Relaxed surfaces of HfPb2O4 (Aea2)

Miller indices refer to the conventional cell with roughly a = 5.8 Å, b = 12.7 Å, c = 5.8 Å. A slab's termination, or an adsorbate's site, needn't be the most stable one. Unless it was free, the lattice is the bulk crystal's, which may come from another functional.

A (010) slab (4 Hf, 16 O and 8 Pb atoms), relaxed in r2SCAN:
28
Lattice="5.8261 0 0 0 5.8747 0 0 0 25.6471" pbc="T T F"
Pb 5.228 3.072 7.226
Pb 2.315 5.74 7.226
O 3.054 3.57 7.522
O 0.14 5.242 7.522
O 1.823 1.104 9.142
O 4.736 1.834 9.142
Hf 2.788 2.954 9.497
Hf 5.701 5.858 9.497
O 1.238 4.18 9.855
O 4.151 4.633 9.855
O 0.208 0.554 11.448
O 3.121 2.383 11.448
Pb 2.559 0.097 11.485
Pb 5.473 2.84 11.485
Pb 2.559 3.034 14.162
O 0.208 3.491 14.199
O 3.121 5.321 14.199
Pb 5.473 5.778 14.162
O 1.238 1.242 15.792
O 4.151 1.695 15.792
Hf 2.788 0.017 16.15
Hf 5.701 2.921 16.15
O 1.823 4.041 16.506
O 4.736 4.771 16.506
O 3.054 0.633 18.125
O 0.14 2.305 18.125
Pb 5.228 0.134 18.421
Pb 2.315 2.803 18.421

A (111) slab (12 Hf, 48 O and 24 Pb atoms), relaxed in r2SCAN with the first 32 atoms held:
84
Lattice="8.2738 0 0 -4.1026 13.6464 0 0 0 26.8264" pbc="T T F"
Pb 6.327 1.149 11.22
Pb 4.276 7.972 11.22
Pb 2.425 1.22 11.442
Pb 0.374 8.043 11.442
O 6.174 6.355 12.094
O 4.123 13.178 12.094
O 2.038 6.018 12.201
O -0.014 12.842 12.201
Pb 0.139 4.193 12.422
Pb -1.913 11.016 12.422
Pb 4.511 4.264 12.644
Pb 2.459 11.087 12.644
O 3.774 1.925 13.363
O 1.723 8.748 13.363
O 0.169 2.085 13.865
O -1.882 8.908 13.865
O 6.238 0.177 14.125
Hf -1.961 6.796 14.063
Hf 2.176 6.796 14.063
O 4.186 7.001 14.125
Hf -4.012 13.619 14.063
Hf 0.125 13.619 14.063
O 0.049 6.664 14.232
O -2.002 13.488 14.232
O 5.86 4.798 14.619
O 3.809 11.621 14.619
O 2.255 4.958 15.122
O 0.204 11.781 15.122
Pb 2.224 2.403 15.162
Pb 0.173 9.226 15.162
Pb 6.596 2.474 15.384
Pb 4.545 9.297 15.384
Pb 4.478 6.706 7.525
O 5.794 4.982 8.158
O 2.801 5.308 8.182
O 4.12 11.453 8.341
O 0.166 11.598 8.264
Pb 2.174 10.397 8.498
Pb 4.16 3.491 8.668
Pb -1.746 10.365 8.701
Pb 0.02 2.942 8.954
O 5.542 7.437 9.39
O 7.973 0.836 9.659
O 4.278 0.849 10.003
O 0.047 5.856 9.954
O 2.31 7.669 10.008
O -2.004 12.465 9.996
Hf 2.109 5.645 10.067
Hf 6.325 5.639 10.051
Hf 0.105 12.463 10.093
Hf 4.236 12.455 10.058
O 2.122 12.108 10.213
O 4.189 5.06 10.419
O 1.588 3.58 10.524
O 6.727 3.611 10.579
O -0.45 10.348 10.696
O 4.345 10.562 11.154
O 4.308 1.136 15.937
O 2.256 7.755 15.974
O 0.037 0.737 16.127
O -2.11 7.4 16.104
Pb 4.103 5.354 16.618
Pb 2.001 12.056 16.718
Pb 0.164 5.403 16.896
Pb -1.735 12.012 16.89
Hf 4.282 1.15 17.874
Hf 2.205 7.901 17.89
O -2.311 9.813 17.887
O 2.516 9.923 17.939
Hf 0.114 0.969 18.03
Hf -1.988 7.728 17.989
O 0.127 7.817 18.011
O 0.015 12.806 18.029
O 2.072 5.694 18.122
O 6.314 1.175 18.274
O 2.204 1.438 18.256
O 0.037 3.136 18.323
O 4.32 3.267 18.253
O 4.214 7.64 18.335
O 6.516 5.742 18.477
O -3.76 12.691 18.498
Pb 4.28 10.543 19.243
Pb 2.183 3.643 19.281
Pb 6.321 3.752 19.409

A (111) slab (20 Hf, 80 O and 40 Pb atoms), relaxed in r2SCAN with the first 32 atoms held:
140
Lattice="8.2738 0 0 -4.1026 13.6464 0 0 0 34.7106" pbc="T T F"
Pb 2.224 2.403 15.162
Pb 0.173 9.226 15.162
Pb 6.596 2.474 15.384
Pb 4.545 9.297 15.384
O 4.123 0.785 16.037
O 2.072 7.609 16.037
O -0.014 0.449 16.143
O -2.065 7.272 16.143
Pb 4.31 5.447 16.364
Pb 2.259 12.27 16.364
Pb 0.408 5.518 16.586
Pb -1.643 12.341 16.586
O -0.328 3.179 17.305
O -2.38 10.002 17.305
O 4.34 3.339 17.808
O 2.289 10.162 17.808
Hf 0.125 1.226 18.005
Hf 4.261 1.226 18.005
Hf -1.927 8.05 18.005
Hf 2.21 8.05 18.005
O 2.135 1.431 18.067
O 0.084 8.255 18.067
O 6.272 1.095 18.174
O 4.221 7.918 18.174
O 1.757 6.052 18.561
O -0.294 12.875 18.561
Pb 6.396 3.657 19.104
O -1.848 6.212 19.064
Pb 4.344 10.48 19.104
O -3.899 13.035 19.064
Pb 2.494 3.728 19.326
Pb 0.442 10.551 19.326
Pb 4.446 7.102 7.678
O 5.757 5.377 8.097
O 2.854 5.629 8.211
O 4.04 12.022 8.204
O 0.408 12.057 8.215
Pb 2.21 10.791 8.287
Pb 4.229 3.726 8.572
Pb 0.072 3.012 8.775
Pb -1.966 10.577 8.778
O 5.545 7.635 9.665
O -0.285 1.083 9.909
Hf 4.237 12.725 10.04
O -1.937 12.793 10.018
O 6.627 3.649 10.116
Hf 2.152 5.735 10.098
Hf 6.312 5.74 10.06
O 0.082 5.936 10.107
Hf 0.183 12.66 10.071
O 4.418 1.076 10.2
O 1.757 3.63 10.162
O 2.362 7.802 10.226
O 2.208 12.181 10.346
O 4.224 5.111 10.451
O -0.392 10.569 10.544
O 4.781 10.596 10.513
Pb 2.417 1.518 11.333
Pb 6.304 1.707 11.345
Pb 0.366 8.388 11.301
Pb 4.265 8.502 11.308
O 6.298 5.939 12.155
O 0.082 12.7 12.246
O 4.221 12.869 12.18
O 2.122 5.724 12.26
Pb -1.886 11.202 12.342
Pb 0.11 4.514 12.525
Pb 2.298 11.48 12.697
Pb 4.289 4.535 12.752
O 1.605 8.627 13.326
O 3.716 1.872 13.355
O -1.81 8.782 13.828
O 0.199 2.021 13.868
O 4.197 6.771 13.957
O 2.15 13.592 13.996
O 0.066 6.379 14.078
Hf -1.944 6.751 14.106
Hf 2.159 6.805 14.076
Hf -3.962 13.59 14.113
Hf 0.092 13.636 14.072
O -1.976 13.376 14.201
O 5.953 4.773 14.807
O 3.887 11.585 14.793
O 2.254 4.922 15.092
O 0.203 11.719 15.093
O 0.078 2.127 19.931
O -1.879 9.005 19.911
O 4.154 1.746 20.093
O 2.06 8.614 20.052
Pb 0.111 6.637 20.33
Pb -1.893 13.488 20.337
Pb 4.41 6.662 20.624
Pb 2.427 13.501 20.586
O 3.774 4.451 21.294
O 1.773 11.253 21.406
O 0.249 4.576 21.67
O 4.28 9.69 21.779
O -1.717 11.384 21.784
Hf 0.148 2.333 21.922
O 6.308 2.885 21.918
Hf -1.901 9.168 21.895
Hf 4.266 2.374 22.007
Hf 2.251 9.149 21.967
O 8.075 0.374 22.203
O 2.167 2.372 22.188
O 6.041 7.205 22.18
O 0.14 9.181 22.342
O 2.673 7.323 22.669
O 4.626 0.614 22.904
Pb 2.197 4.838 22.975
Pb 0.199 11.578 23.037
Pb 6.649 4.77 23.132
Pb 4.498 11.557 23.106
O 4.324 3.482 23.869
O 2.504 9.973 23.935
O 0.006 3.057 23.982
O -2.244 9.719 23.985
Pb 4.131 7.495 24.672
Pb 0.097 7.693 24.734
Pb 5.923 0.644 24.836
Pb 2.2 0.366 24.918
Hf 4.243 3.345 25.774
O 0.156 9.815 25.787
Hf 2.268 9.999 25.833
O 3.968 1.301 25.885
Hf 0.055 3.115 25.896
O 2.102 7.69 25.922
Hf -2.025 9.905 25.881
O 6.272 2.934 26.083
O 2.17 3.656 26.16
O -2.311 11.907 26.186
O 2.561 11.909 26.243
O 0.502 1.149 26.309
O -1.709 7.867 26.289
O 4.245 9.534 26.252
O 4.45 5.316 26.401
O -0.137 5.105 26.499
Pb 2.086 5.712 27.225
Pb 4.262 12.761 27.396
Pb 6.319 6.041 27.497

A (111) slab (6 Hf, 24 O and 12 Pb atoms), relaxed in r2SCAN with the first 14 atoms held:
42
Lattice="7.1249 0 0 2.3821 7.9235 0 0 0 26.1741" pbc="T T F"
O 7.56 4.175 11.442
O 6.691 0.116 11.549
Pb 3.149 5.696 11.77
Pb 1.958 1.979 11.992
O 3.986 0.601 12.71
O 5.177 5.118 13.213
Hf 5.986 0.472 13.411
Hf 7.177 4.434 13.411
O 6.369 2.457 13.473
O 7.882 6.322 13.58
O 1.835 3.425 13.967
O 0.644 0.019 14.47
Pb 5.464 7.178 14.51
Pb 4.273 3.461 14.732
O 3.204 7.776 7.603
Pb 2.56 1.499 7.814
O 2.322 3.803 7.847
Pb 4.055 5.493 7.928
O 6.249 4.167 8.953
O 5.141 0.78 9.274
Hf 7.095 0.046 9.37
Hf 8.204 4.062 9.414
O 8.609 6.054 9.519
O 1.035 1.863 9.557
O 4.09 6.711 9.969
Pb 5.28 2.834 10.497
Pb 6.625 6.991 10.602
O 2.985 3.615 10.665
O 5.089 0.766 15.419
O 6.528 4.472 15.517
Pb 0.825 2.086 15.683
Pb 2.189 6.221 15.941
Hf 5.028 0.797 17.337
Hf 6.314 4.676 17.42
O 4.211 5.254 17.539
O 9.316 7.888 17.505
O 3.026 1.444 17.641
O 5.568 2.744 17.744
O 6.524 6.799 17.71
O 8.207 4.275 17.856
Pb 4.336 7.475 18.555
Pb 3.007 3.579 18.685

A (102) slab (8 Hf, 32 O and 16 Pb atoms), relaxed in r2SCAN with the first 22 atoms held:
56
Lattice="9.2345 0 0 -0.0781 9.2342 0 0 0 25.6735" pbc="T T F"
O 3.974 8.135 11.033
O 8.912 0.568 11.375
O 4.199 5.242 11.415
Pb 2.306 0.506 11.649
Pb 8.459 7.133 11.796
Hf 5.457 3.746 11.934
O 7.238 4.898 12.005
O 3.843 2.428 12.338
O 6.738 2.227 12.72
O 2.138 6.788 12.68
Pb 2.223 4.16 12.954
Pb 4.805 7.185 13.101
Hf 8.244 0.982 13.238
O 7.029 8.425 13.31
O 0.315 2.607 13.643
O 5.175 4.274 13.985
O 0.462 8.947 14.025
Pb 7.803 4.212 14.259
Pb 4.8 1.605 14.406
Hf 1.719 7.452 14.543
O 3.501 8.604 14.615
O 0.106 6.133 14.948
O 4.876 3.825 7.485
Pb 5.881 5.839 7.945
Pb 2.972 9.064 8.129
Pb 2.657 4.193 8.228
Hf 6.195 2.549 8.353
O 4.996 0.833 8.468
O 7.915 1.391 8.513
O 7.39 4.284 8.544
O 3.604 6.142 8.745
O 1.726 1.177 9.31
Hf 9.114 0.116 9.479
O 1.317 7.853 9.843
O 7.611 7.915 9.768
O 5.798 2.824 10.194
O 1.524 4.836 10.276
Pb 8.644 3.702 10.368
Pb 5.904 0.19 10.538
Hf 2.71 6.478 10.588
O 2.78 5.49 15.025
O 7.458 1.277 15.228
O 5.618 6.624 15.595
Pb 7.663 7.731 15.555
Pb 1.414 1.682 15.739
Hf 4.597 4.873 15.846
O 3.633 2.915 16.246
O 1.843 7.654 16.609
Hf 7.366 2.218 16.938
O 6.177 3.826 16.866
Pb 4.093 7.926 16.99
Pb 1.535 5.478 17.065
O 0.04 2.501 17.242
O 3.788 5.689 17.551
O 6.158 1.262 18.102
Pb 4.543 2.788 18.323

A (100) slab (4 Hf, 16 O and 8 Pb atoms), relaxed in r2SCAN with the first 12 atoms held:
28
Lattice="5.8261 0 0 2.9131 6.5021 0 0 0 26.8384" pbc="T T F"
O 5.964 4.43 11.576
Pb 2.549 4.519 11.785
Hf 2.785 0 11.951
Pb 5.462 1.983 12.116
O 3.05 2.073 12.325
O 7.282 6.326 13.375
O 4.369 6.326 13.464
O 5.964 2.073 14.513
Pb 2.549 1.983 14.722
Hf 5.698 0 14.888
Pb 5.462 4.519 15.053
O 3.05 4.43 15.262
O 0.514 0.806 7.765
O 6.503 5.739 8.285
Pb 2.487 1.275 8.527
Hf 8.361 6.163 9.029
Pb 5.482 3.989 9.224
O 3.212 4.345 9.395
O 1.51 0.228 10.348
O 4.497 0.265 10.68
O 1.584 0.265 16.159
O 4.423 0.228 16.491
O 6.125 4.345 17.443
Pb 2.569 3.989 17.614
Hf 5.448 6.163 17.809
Pb 5.4 1.275 18.312
O 3.59 5.739 18.553
O 3.427 0.806 19.073

A (213) slab (14 Hf, 56 O and 28 Pb atoms), relaxed in r2SCAN with the first 39 atoms held:
98
Lattice="9.2345 0 0 3.5812 14.9914 0 0 0 27.2667" pbc="T T F"
Pb 6.621 9.317 11.42
O 5.269 1.232 11.528
O 4.9 4.325 11.475
O 6.996 12.019 11.47
Pb 9.624 11.91 11.729
Hf 6.406 3.009 11.769
Pb 9.619 6.188 12.042
O 9.535 8.823 12.23
O 7.936 1.623 12.323
O 7.711 4.538 12.45
Hf 9.194 0.059 12.573
Pb 2.967 9.141 12.714
O 11.161 13.682 12.742
O 1.741 1.182 12.844
Pb 2.962 3.419 13.027
O 3.337 6.121 13.078
O 5.191 10.326 13.136
O 4.822 13.418 13.083
Pb 5.965 6.012 13.336
Hf 6.328 12.102 13.377
Pb 5.96 0.29 13.65
O 5.876 2.925 13.838
O 7.858 10.716 13.93
O 7.633 13.631 14.058
Hf 9.116 9.153 14.181
Pb 8.542 3.243 14.321
O 7.502 7.784 14.349
O 10.897 10.275 14.452
Pb 12.119 12.512 14.635
O 8.912 0.223 14.685
O 1.532 4.427 14.743
O 10.397 7.52 14.69
Pb 2.306 0.114 14.944
Hf 2.669 6.203 14.985
Pb 5.882 9.383 15.258
O 5.798 12.018 15.446
O 4.199 4.817 15.538
O 3.974 7.733 15.665
Hf 5.457 3.254 15.788
O 6.498 4.442 7.553
Pb 4.464 3.494 7.735
O 8.745 1.07 7.947
O 5.862 1.784 8.04
Hf 7.68 2.841 8.082
Pb 10.549 11.811 8.196
O 9.383 3.915 8.413
Pb 10.511 5.818 8.511
O 3.134 12.992 8.608
Pb 6.255 6.476 8.755
Hf 4.38 14.731 8.763
O 5.973 13.342 8.858
O 4.237 5.604 8.971
O 2.114 1.224 9.375
Hf 7.137 11.862 9.52
O 8.457 10.137 9.611
O 9.05 12.846 9.593
Pb 6.527 0.299 9.716
O 5.631 10.525 9.653
O 9.059 7.095 9.794
O 7.394 2.814 9.991
O 11.143 10.544 10.029
Hf 9.919 8.855 10.277
Pb 0.755 2.839 10.392
O 1.915 4.994 10.542
Pb 3.922 11.862 10.468
O 2.422 7.711 10.643
O 3.811 14.701 10.606
Hf 3.745 6.039 10.916
O 5.457 7.144 11.08
Pb 3.129 0.155 11.176
O 3.53 2.241 15.191
O 7.129 4.431 15.911
O 6.446 1.328 15.978
Pb 8.528 12.403 15.99
Pb 8.469 6.427 16.322
O 8.873 9.499 16.321
Hf 8.316 0.413 16.628
Pb 2.249 9.333 16.635
O 10.589 13.695 16.629
O 9.194 2.28 16.734
Pb 2.125 3.418 16.755
O 2.294 5.944 17.026
O 3.313 11.314 17.076
O 4.004 13.967 17.324
Pb 4.451 6.268 17.462
O 6.046 10.216 17.512
Hf 5.275 12.195 17.458
O 7.183 13.04 17.664
O 5.439 3.042 17.825
Pb 5.351 0.737 17.932
O 7.387 7.46 17.951
Hf 7.731 9.398 17.976
Pb 7.736 3.212 18.307
O 7.48 0.958 18.498
Pb 11.596 12.785 18.498
O 8.34 10.532 19.409
O 5.228 12.136 19.423
Pb 7.329 12.458 19.924
